Relaxed point defects in YNbO4 (C2/c)

Each is one defect in a periodic cell, named by the atoms that it adds and removes. Nearby atoms may have rearranged, and its site needn't be the most stable one. Unless it was free, the lattice is the bulk crystal's, which may come from another functional.

One interstitial Cl atom (ClNb10O40Y10, charge -1), loosely relaxed in r2SCAN:
61
Lattice="7.2411 5.4922 3.7761 7.2411 -5.4922 3.7761 3.2286 5.4922 -7.6013" pbc="T T T"
O 4.076 5.187 -6.478
O 5.711 3.098 -5.099
O 6.199 5.81 -4.915
Nb 4.231 4.21 -4.801
Y 7.81 4.053 -4.741
O 2.74 3.152 -4.408
O 7.562 2.266 -3.251
O 4.557 4.974 -3.106
O 10.997 7.888 -3.068
O 11.435 5.139 -2.977
Nb 6.108 1.158 -2.915
Y 9.675 1.447 -2.885
Nb 9.611 6.611 -2.839
O 7.81 5.08 -2.681
O 4.644 2.285 -2.581
O 11.777 2.354 -2.612
O 8.157 7.78 -2.556
O 9.454 3.211 -1.475
O 6.259 0.327 -1.179
O 9.82 5.843 -1.069
Y 7.915 -1.444 -1.015
Y 4.561 3.95 -0.984
Y 11.497 4.068 -1.009
Nb 15.047 4.231 -1
Nb 8.009 4.262 -0.853
O 13.142 5.777 -0.856
O 9.526 0.331 -0.829
O 2.533 0.446 -0.772
O 6.54 3.056 -0.749
O 13.603 3.082 -0.701
O 6.409 5.69 -0.719
O 11.212 2.291 0.348
O 4.209 2.329 0.599
O 15.243 5.111 0.712
O 4.637 -0.321 0.787
Nb 9.687 1.277 0.844
O 7.677 -0.422 0.942
Y 13.352 1.344 0.907
Y 6.27 1.392 0.917
O 8.355 2.583 0.896
O 8.28 5.141 0.873
Y 9.783 6.937 0.943
Nb 2.745 1.203 0.988
O 11.416 5.149 1.058
O 9.623 -2.064 2.428
O 13.066 3.189 2.443
O 6.072 3.144 2.479
O 8.913 0.784 2.636
Cl 11.347 1.038 2.641
Nb 8.055 -1.07 2.761
Nb 11.658 4.38 2.811
Y 8.109 4.101 2.868
O 6.156 0.357 2.988
O 6.654 -2.304 3.155
O 10.157 3.32 3.212
O 14.941 2.329 4.413
Y 9.842 1.419 4.725
Nb 13.522 1.167 4.762
O 11.657 -0.414 4.886
O 12.057 2.284 5.101
O 13.758 0.34 6.477

One interstitial Cl atom (ClNb10O40Y10, charge +1), loosely relaxed in r2SCAN:
61
Lattice="7.2411 5.4922 3.7761 7.2411 -5.4922 3.7761 3.2286 5.4922 -7.6013" pbc="T T T"
O 4.033 5.131 -6.538
O 5.699 3.157 -5.104
O 6.066 5.825 -4.95
Y 7.769 4.09 -4.793
Nb 4.234 4.276 -4.814
O 2.811 3.125 -4.442
O 7.507 2.314 -3.262
O 11.094 7.847 -3.183
O 11.482 5.166 -3.039
Nb 6.076 1.187 -2.89
Y 9.613 1.396 -2.945
Nb 9.642 6.705 -2.911
O 7.666 5.295 -2.838
O 11.693 2.331 -2.55
O 8.218 7.898 -2.616
O 4.627 2.314 -2.525
O 9.362 3.426 -1.807
O 6.335 0.391 -1.133
O 9.714 5.876 -1.146
Y 7.959 -1.406 -1
Y 11.496 4.127 -1.013
Nb 15.054 4.304 -1.014
Nb 7.691 4.654 -1.019
O 9.691 0.244 -0.85
Y 4.336 4.02 -0.92
O 13.085 5.829 -0.857
O 2.51 0.349 -0.797
O 13.565 3.185 -0.725
O 6.421 3.311 -0.712
Cl 8.914 2.791 -0.187
O 4.163 2.333 0.642
O 11.305 2.234 0.668
O 15.216 5.159 0.715
O 11.641 -0.4 0.785
O 4.634 -0.314 0.776
Y 13.384 1.509 0.839
O 8.046 5.274 0.794
Nb 2.682 1.205 0.929
Y 6.247 1.399 0.931
Y 9.783 6.923 0.924
Nb 10.003 0.919 0.958
O 7.994 -0.366 1.077
O 11.408 5.132 1.059
O 8.398 2.155 1.54
O 9.516 -2.377 2.531
O 6.037 3.171 2.47
O 13.113 3.21 2.457
Nb 8.075 -1.203 2.828
O 10.041 0.246 2.755
Y 8.123 4.09 2.843
Nb 11.653 4.322 2.816
O 13.336 0.452 2.931
O 6.635 -2.378 3.046
O 6.239 0.33 2.958
O 10.219 3.189 3.176
O 14.934 2.385 4.353
Y 9.951 1.428 4.723
Nb 13.495 1.269 4.763
O 11.662 -0.304 4.871
O 12.017 2.369 5.018
O 13.686 0.364 6.459

One interstitial Cl atom (ClNb10O40Y10, charge +3), loosely relaxed in r2SCAN:
61
Lattice="7.2411 5.4922 3.7761 7.2411 -5.4922 3.7761 3.2286 5.4922 -7.6013" pbc="T T T"
O 4.125 5.153 -6.494
O 5.701 3.095 -5.086
O 6.147 5.773 -4.994
Nb 4.269 4.252 -4.782
Y 7.759 4.019 -4.721
O 2.791 3.107 -4.541
O 7.54 2.29 -3.154
O 11.116 7.8 -3.248
O 4.483 5.106 -3.062
O 11.553 5.106 -3.135
Nb 6.092 1.131 -2.923
Nb 9.619 6.726 -2.911
Y 9.602 1.358 -2.784
O 11.663 2.358 -2.655
O 4.662 2.301 -2.553
O 7.559 5.114 -2.637
O 8.114 7.822 -2.581
O 9.38 3.143 -1.339
O 9.796 5.799 -1.223
O 6.157 0.216 -1.146
Y 11.467 4.072 -1.06
Y 7.957 -1.428 -0.987
Y 4.377 3.987 -0.987
Nb 15.023 4.247 -1.016
Nb 7.968 4.286 -0.967
O 13.11 5.787 -0.869
O 9.521 0.249 -0.844
O 2.544 0.363 -0.849
O 13.551 3.076 -0.833
O 6.465 3.24 -0.598
O 11.19 2.267 0.348
O 4.144 2.279 0.549
Y 13.377 1.377 0.616
O 15.114 5.114 0.738
O 7.981 5.286 0.746
O 4.607 -0.316 0.836
Nb 9.75 1.172 0.837
Y 9.824 6.941 0.789
Nb 2.651 1.233 0.956
Y 6.24 1.412 0.957
O 11.393 5.19 0.964
O 7.905 -0.304 1.115
O 8.353 2.371 1.182
O 9.566 -2.341 2.453
O 6.01 3.082 2.534
O 12.877 3.111 2.545
O 10.081 0.376 2.611
Nb 8.095 -1.257 2.782
Cl 11.982 1.734 2.777
Y 8.09 4.024 2.809
Nb 11.457 4.679 2.825
O 6.667 -2.556 2.969
O 6.141 0.255 3.049
O 13.181 0.705 3.119
O 10.275 3.211 3.064
O 15.005 2.449 4.39
Y 9.931 1.362 4.759
O 11.64 -0.401 4.888
Nb 13.677 1.372 5.154
O 12.028 2.243 5.22
O 13.759 0.226 6.651

One interstitial Cl atom (ClNb10O40Y10, charge +5), loosely relaxed in r2SCAN:
61
Lattice="7.2411 5.4922 3.7761 7.2411 -5.4922 3.7761 3.2286 5.4922 -7.6013" pbc="T T T"
O 4.015 5.343 -6.484
O 5.802 3.095 -5.081
Nb 4.366 4.228 -4.965
O 5.969 5.809 -4.919
Y 7.786 4.136 -4.748
O 2.743 3.479 -4.187
O 7.529 2.438 -3.119
O 4.516 4.952 -3.057
O 11.53 5.302 -3.023
O 11.097 8.102 -2.956
Nb 6.138 1.231 -2.926
O 11.742 2.595 -2.881
Nb 9.658 6.798 -2.883
Y 9.568 1.487 -2.785
O 7.784 5.262 -2.748
O 8.16 7.903 -2.613
O 4.668 2.26 -2.452
O 9.459 3.297 -1.263
O 9.836 6.023 -1.157
Y 7.843 -1.467 -1.081
O 6.209 0.312 -1.099
Y 11.526 4.232 -1.082
Nb 14.985 4.239 -0.969
Nb 7.944 4.411 -0.977
O 9.392 0.44 -0.8
Y 4.568 4.026 -0.822
O 6.115 5.793 -0.776
O 13.105 5.875 -0.847
O 2.59 0.413 -0.726
O 13.476 3.107 -0.691
O 6.646 3.123 -0.534
O 10.965 2.049 0.686
O 4.192 2.384 0.689
O 15.13 5.19 0.715
O 8.266 5.055 0.82
O 4.588 -0.226 0.877
Y 13.365 1.359 0.947
Y 9.781 6.962 0.938
Nb 9.804 -0.169 0.95
Nb 2.697 1.294 0.979
Y 6.262 1.409 0.976
O 7.845 -0.522 1.149
O 11.364 5.086 1.054
Cl 9.864 2.907 1.18
O 8.658 2.059 1.298
O 9.622 -2.003 2.254
O 12.967 3.167 2.412
O 6.05 3.133 2.558
O 10.215 0.43 2.702
O 10.131 3.19 2.73
Nb 11.842 4.586 2.833
Y 7.918 4.326 2.943
Nb 7.975 -1.29 3.047
O 6.377 0.313 3.018
O 6.524 -2.407 3.108
O 14.912 2.28 4.324
Nb 13.42 1.243 4.73
Y 9.99 1.396 4.71
O 11.62 -0.334 4.95
O 11.986 2.445 4.875
O 13.647 0.418 6.473

One interstitial Cl atom (ClNb10O40Y10, atomic moments summing to 0.9 μB), loosely relaxed in r2SCAN:
61
Lattice="7.2411 5.4922 3.7761 7.2411 -5.4922 3.7761 3.2286 5.4922 -7.6013" pbc="T T T"
O 4.076 5.181 -6.485
O 5.711 3.118 -5.053
O 6.184 5.81 -4.915
Nb 4.216 4.222 -4.801
Y 7.801 4.066 -4.75
O 2.729 3.15 -4.429
O 7.562 2.285 -3.23
O 4.462 5.029 -3.105
O 11.036 7.889 -3.085
O 11.496 5.142 -3.013
Nb 6.115 1.163 -2.895
Y 9.664 1.43 -2.908
Nb 9.62 6.659 -2.849
O 7.796 5.106 -2.696
O 4.639 2.283 -2.573
O 11.763 2.352 -2.621
O 8.152 7.799 -2.568
O 9.445 3.186 -1.426
O 6.262 0.313 -1.163
O 9.841 5.847 -1.11
Y 7.892 -1.445 -0.997
Y 4.538 3.918 -0.98
Y 11.509 4.081 -1.022
Nb 15.058 4.221 -0.986
O 9.501 0.336 -0.882
Nb 7.996 4.275 -0.915
O 2.522 0.428 -0.787
O 6.319 5.749 -0.758
O 13.136 5.786 -0.833
O 6.541 3.073 -0.743
O 13.595 3.088 -0.706
O 11.239 2.304 0.346
O 4.197 2.317 0.597
Nb 9.71 1.3 0.744
O 15.233 5.119 0.72
O 4.637 -0.328 0.795
O 8.228 5.152 0.812
Y 6.256 1.393 0.917
Y 13.344 1.368 0.881
Y 9.782 6.927 0.924
O 7.754 -0.372 0.992
Nb 2.727 1.192 0.977
O 8.341 2.539 0.957
O 11.405 5.139 1.055
O 9.609 -2.113 2.436
O 6.075 3.119 2.503
O 13.037 3.155 2.456
O 9.139 0.757 2.611
Cl 11.302 0.993 2.719
Nb 8.052 -1.129 2.787
Y 8.118 4.101 2.839
Nb 11.648 4.378 2.812
O 6.225 0.349 2.994
O 6.65 -2.327 3.148
O 10.166 3.3 3.215
O 14.932 2.344 4.422
Nb 13.517 1.172 4.768
Y 9.863 1.453 4.818
O 11.673 -0.421 4.909
O 12.055 2.285 5.137
O 13.77 0.329 6.472

One interstitial Cl atom (ClNb10O40Y10, charge +2, atomic moments summing to 0.9 μB), loosely relaxed in r2SCAN:
61
Lattice="7.2411 5.4922 3.7761 7.2411 -5.4922 3.7761 3.2286 5.4922 -7.6013" pbc="T T T"
O 4.048 5.13 -6.535
O 5.714 3.132 -5.088
O 6.066 5.813 -4.95
Y 7.774 4.098 -4.797
Nb 4.244 4.245 -4.83
O 2.813 3.108 -4.45
O 7.535 2.336 -3.237
O 11.093 7.852 -3.17
Y 9.634 1.375 -2.956
O 11.486 5.158 -3.038
Nb 6.087 1.196 -2.885
Nb 9.641 6.703 -2.911
O 7.668 5.294 -2.834
O 8.217 7.89 -2.61
O 4.639 2.32 -2.523
O 11.688 2.331 -2.539
O 9.298 3.35 -1.733
O 9.693 5.821 -1.154
O 6.338 0.393 -1.136
Y 7.951 -1.407 -1.01
Y 11.539 4.126 -1.013
Nb 15.059 4.314 -1.019
Nb 7.679 4.7 -1.007
O 9.683 0.226 -0.878
Y 4.343 4.013 -0.908
O 2.507 0.351 -0.796
O 13.106 5.83 -0.85
O 13.577 3.182 -0.726
O 6.455 3.294 -0.692
Cl 8.889 2.784 -0.103
O 11.274 2.236 0.614
O 4.157 2.336 0.639
O 15.222 5.162 0.713
O 11.64 -0.409 0.775
O 4.622 -0.31 0.765
Y 13.38 1.514 0.824
O 8.043 5.299 0.805
Nb 10.029 0.848 0.93
Nb 2.679 1.202 0.933
Y 6.208 1.396 0.932
Y 9.784 6.926 0.926
O 8.026 -0.31 1.073
O 11.403 5.137 1.054
O 8.43 2.205 1.544
O 13.095 3.209 2.439
O 9.516 -2.372 2.526
O 6.041 3.176 2.461
O 10.045 0.238 2.747
Nb 8.083 -1.193 2.824
Nb 11.638 4.322 2.806
O 13.326 0.453 2.928
Y 8.103 4.122 2.86
O 6.241 0.341 2.956
O 6.639 -2.365 3.052
O 10.198 3.177 3.149
O 14.926 2.408 4.357
Y 9.954 1.422 4.715
Nb 13.489 1.288 4.763
O 11.663 -0.294 4.866
O 12.009 2.389 5.003
O 13.675 0.372 6.453

One interstitial Cl atom (ClNb10O40Y10, charge +4, atomic moments summing to 0.9 μB), loosely relaxed in r2SCAN:
61
Lattice="7.2411 5.4922 3.7761 7.2411 -5.4922 3.7761 3.2286 5.4922 -7.6013" pbc="T T T"
O 4.012 5.343 -6.471
O 5.814 3.085 -5.05
Nb 4.376 4.211 -4.976
O 5.971 5.8 -4.93
Y 7.79 4.129 -4.757
O 2.718 3.534 -4.174
O 7.525 2.393 -3.129
O 4.509 4.962 -3.075
O 11.557 5.341 -3.038
Nb 6.126 1.194 -2.889
O 11.762 2.628 -2.876
Nb 9.633 6.811 -2.895
O 11.051 8.118 -2.861
Y 9.568 1.459 -2.818
O 7.749 5.274 -2.779
O 8.128 7.898 -2.608
O 4.658 2.263 -2.462
O 9.458 3.361 -1.448
O 9.81 6.03 -1.169
Y 7.779 -1.461 -1.075
O 6.208 0.28 -1.123
Y 11.557 4.259 -1.098
Nb 15.028 4.203 -0.983
Nb 7.929 4.432 -1.014
O 9.293 0.482 -0.8
Y 4.57 4.035 -0.841
O 6.142 5.773 -0.785
O 13.105 5.868 -0.835
O 2.538 0.543 -0.737
O 13.493 3.092 -0.717
O 6.663 3.118 -0.563
O 10.953 2.021 0.507
O 4.22 2.41 0.696
O 15.167 5.15 0.687
O 8.29 5.015 0.801
O 4.603 -0.214 0.869
Nb 9.795 -0.136 0.929
Y 6.27 1.372 0.924
Y 13.324 1.369 0.94
Cl 9.804 2.916 0.942
Y 9.795 6.971 0.933
Nb 2.715 1.325 0.985
O 11.311 5.02 1.07
O 7.841 -0.53 1.161
O 8.632 2.047 1.35
O 9.635 -1.964 2.261
O 12.926 3.116 2.424
O 6.095 3.097 2.574
O 10.277 0.483 2.663
Nb 11.667 4.434 2.884
O 6.378 0.31 3.016
Y 8.025 4.263 2.963
O 6.54 -2.406 3.131
Nb 7.98 -1.28 3.059
O 10.128 3.366 3.315
O 14.934 2.262 4.327
Y 10.018 1.457 4.682
Nb 13.46 1.201 4.752
O 11.658 -0.339 4.949
O 12.061 2.4 4.986
O 13.719 0.377 6.473
